Relaxed surfaces of ZrNiBC (P4/nmm)

Miller indices refer to the conventional cell with roughly a = 3.4 Å, c = 7.4 Å. A slab's termination, or an adsorbate's site, needn't be the most stable one. Unless it was free, the lattice is the bulk crystal's, which may come from another functional.

A (001) slab (4 B, 4 C, 4 Ni and 4 Zr atoms), relaxed in r2SCAN:
16
Lattice="3.3807 0 0 0 3.3807 0 0 0 27.8696" pbc="T T F"
C 2.536 2.536 7.455
Zr 0.845 0.845 7.767
B 2.536 2.536 8.996
Ni 2.536 0.845 10.194
Ni 0.845 2.536 10.194
B 0.845 0.845 11.397
Zr 2.536 2.536 12.746
C 0.845 0.845 12.915
C 2.536 2.536 14.954
Zr 0.845 0.845 15.124
B 2.536 2.536 16.472
Ni 2.536 0.845 17.676
Ni 0.845 2.536 17.676
B 0.845 0.845 18.874
Zr 2.536 2.536 20.102
C 0.845 0.845 20.415

A (001) slab with Cl added as an adsorbate (16 B, 16 C, 1 Cl, 16 Ni and 16 Zr atoms), relaxed in r2SCAN with the first 32 atoms held:
65
Lattice="6.7613 0 0 0 6.7613 0 0 0 27.8696" pbc="T T F"
C 2.536 2.536 6.205
C 5.916 2.536 6.205
C 2.536 5.916 6.205
C 5.916 5.916 6.205
Zr 0.845 0.845 6.517
Zr 4.226 0.845 6.517
Zr 0.845 4.226 6.517
Zr 4.226 4.226 6.517
B 2.536 2.536 7.746
B 5.916 2.536 7.746
B 2.536 5.916 7.746
B 5.916 5.916 7.746
Ni 2.536 0.845 8.944
Ni 5.916 0.845 8.944
Ni 0.845 2.536 8.944
Ni 4.226 2.536 8.944
Ni 2.536 4.226 8.944
Ni 5.916 4.226 8.944
Ni 0.845 5.916 8.944
Ni 4.226 5.916 8.944
B 0.845 0.845 10.147
B 4.226 0.845 10.147
B 0.845 4.226 10.147
B 4.226 4.226 10.147
Zr 2.536 2.536 11.496
Zr 5.916 2.536 11.496
Zr 2.536 5.916 11.496
Zr 5.916 5.916 11.496
C 0.845 0.845 11.665
C 4.226 0.845 11.665
C 0.845 4.226 11.665
C 4.226 4.226 11.665
C 2.536 2.536 13.721
C 5.916 2.536 13.719
C 2.536 5.916 13.719
C 5.916 5.916 13.678
Zr 0.842 0.842 13.872
Zr 4.229 0.842 13.872
Zr 0.842 4.229 13.872
Zr 4.229 4.229 13.872
B 2.536 2.536 15.245
B 5.916 2.536 15.243
B 2.536 5.916 15.243
B 5.916 5.916 15.19
Ni 2.536 0.849 16.426
Ni 5.916 0.834 16.419
Ni 0.849 2.536 16.426
Ni 4.222 2.536 16.426
Ni 2.536 4.222 16.426
Ni 5.916 4.237 16.419
Ni 0.834 5.916 16.419
Ni 4.237 5.916 16.419
B 0.846 0.846 17.614
B 4.225 0.846 17.614
B 0.846 4.225 17.614
B 4.225 4.225 17.614
Zr 5.916 2.536 18.816
Zr 2.536 5.916 18.816
Zr 5.916 5.916 18.849
C 0.858 0.858 19.145
C 4.213 0.858 19.145
C 0.858 4.213 19.145
C 4.213 4.213 19.145
Zr 2.536 2.536 19.5
Cl 2.536 2.536 21.851

A (001) slab with Cl added as an adsorbate (16 B, 16 C, 1 Cl, 16 Ni and 16 Zr atoms), relaxed in r2SCAN with the first 32 atoms held:
65
Lattice="6.7613 0 0 0 6.7613 0 0 0 27.8696" pbc="T T F"
C 2.536 2.536 6.205
C 5.916 2.536 6.205
C 2.536 5.916 6.205
C 5.916 5.916 6.205
Zr 0.845 0.845 6.517
Zr 4.226 0.845 6.517
Zr 0.845 4.226 6.517
Zr 4.226 4.226 6.517
B 2.536 2.536 7.746
B 5.916 2.536 7.746
B 2.536 5.916 7.746
B 5.916 5.916 7.746
Ni 2.536 0.845 8.944
Ni 5.916 0.845 8.944
Ni 0.845 2.536 8.944
Ni 4.226 2.536 8.944
Ni 2.536 4.226 8.944
Ni 5.916 4.226 8.944
Ni 0.845 5.916 8.944
Ni 4.226 5.916 8.944
B 0.845 0.845 10.147
B 4.226 0.845 10.147
B 0.845 4.226 10.147
B 4.226 4.226 10.147
Zr 2.536 2.536 11.496
Zr 5.916 2.536 11.496
Zr 2.536 5.916 11.496
Zr 5.916 5.916 11.496
C 0.845 0.845 11.665
C 4.226 0.845 11.665
C 0.845 4.226 11.665
C 4.226 4.226 11.665
C 2.536 2.542 13.706
C 5.916 2.53 13.716
C 2.536 5.91 13.706
C 5.916 5.922 13.716
Zr 0.845 0.845 13.861
Zr 4.226 0.845 13.861
Zr 0.852 4.226 13.874
Zr 4.22 4.226 13.874
B 5.917 2.549 15.235
B 2.536 2.579 15.227
B 2.536 5.873 15.227
B 5.917 5.903 15.235
Ni 2.537 0.845 16.305
Ni 5.917 0.845 16.398
Ni 0.84 2.562 16.431
Ni 4.232 2.562 16.431
Ni 0.84 5.89 16.431
Ni 4.232 5.889 16.431
Ni 2.536 4.226 16.497
Ni 5.917 4.226 16.454
B 0.861 0.845 17.497
B 4.212 0.845 17.497
B 0.838 4.226 17.698
B 4.235 4.226 17.698
Zr 2.537 2.528 18.798
Zr 2.537 5.924 18.798
C 0.943 0.845 19.015
C 4.131 0.845 19.015
Zr 5.918 2.514 19.184
C 0.77 4.226 19.234
C 4.303 4.226 19.233
Zr 5.918 5.937 19.184
Cl 5.918 0.845 21.318

A (001) slab (16 B, 16 C, 16 Ni and 16 Zr atoms), relaxed in r2SCAN with the first 32 atoms held:
64
Lattice="6.7613 0 0 0 6.7613 0 0 0 27.8696" pbc="T T F"
C 2.536 2.536 6.205
C 5.916 2.536 6.205
C 2.536 5.916 6.205
C 5.916 5.916 6.205
Zr 0.845 0.845 6.517
Zr 4.226 0.845 6.517
Zr 0.845 4.226 6.517
Zr 4.226 4.226 6.517
B 2.536 2.536 7.746
B 5.916 2.536 7.746
B 2.536 5.916 7.746
B 5.916 5.916 7.746
Ni 2.536 0.845 8.944
Ni 5.916 0.845 8.944
Ni 0.845 2.536 8.944
Ni 4.226 2.536 8.944
Ni 2.536 4.226 8.944
Ni 5.916 4.226 8.944
Ni 0.845 5.916 8.944
Ni 4.226 5.916 8.944
B 0.845 0.845 10.147
B 4.226 0.845 10.147
B 0.845 4.226 10.147
B 4.226 4.226 10.147
Zr 2.536 2.536 11.496
Zr 5.916 2.536 11.496
Zr 2.536 5.916 11.496
Zr 5.916 5.916 11.496
C 0.845 0.845 11.665
C 4.226 0.845 11.665
C 0.845 4.226 11.665
C 4.226 4.226 11.665
C 2.536 2.536 13.705
C 5.916 2.536 13.704
C 2.536 5.916 13.704
C 5.916 5.916 13.703
Zr 0.845 0.845 13.876
Zr 4.226 0.845 13.876
Zr 0.845 4.226 13.876
Zr 4.226 4.226 13.876
B 2.536 2.536 15.224
B 5.916 2.536 15.222
B 2.536 5.916 15.222
B 5.916 5.916 15.221
Ni 2.536 0.844 16.426
Ni 5.916 0.845 16.425
Ni 0.844 2.536 16.426
Ni 4.227 2.536 16.426
Ni 2.536 4.227 16.426
Ni 5.916 4.226 16.425
Ni 0.845 5.916 16.425
Ni 4.226 5.916 16.425
B 0.845 0.845 17.625
B 4.226 0.845 17.625
B 0.845 4.226 17.625
B 4.226 4.226 17.625
Zr 2.536 2.536 18.849
Zr 5.916 2.536 18.853
Zr 2.536 5.916 18.853
Zr 5.916 5.916 18.855
C 0.844 0.844 19.165
C 4.227 0.844 19.165
C 0.844 4.227 19.165
C 4.227 4.227 19.165
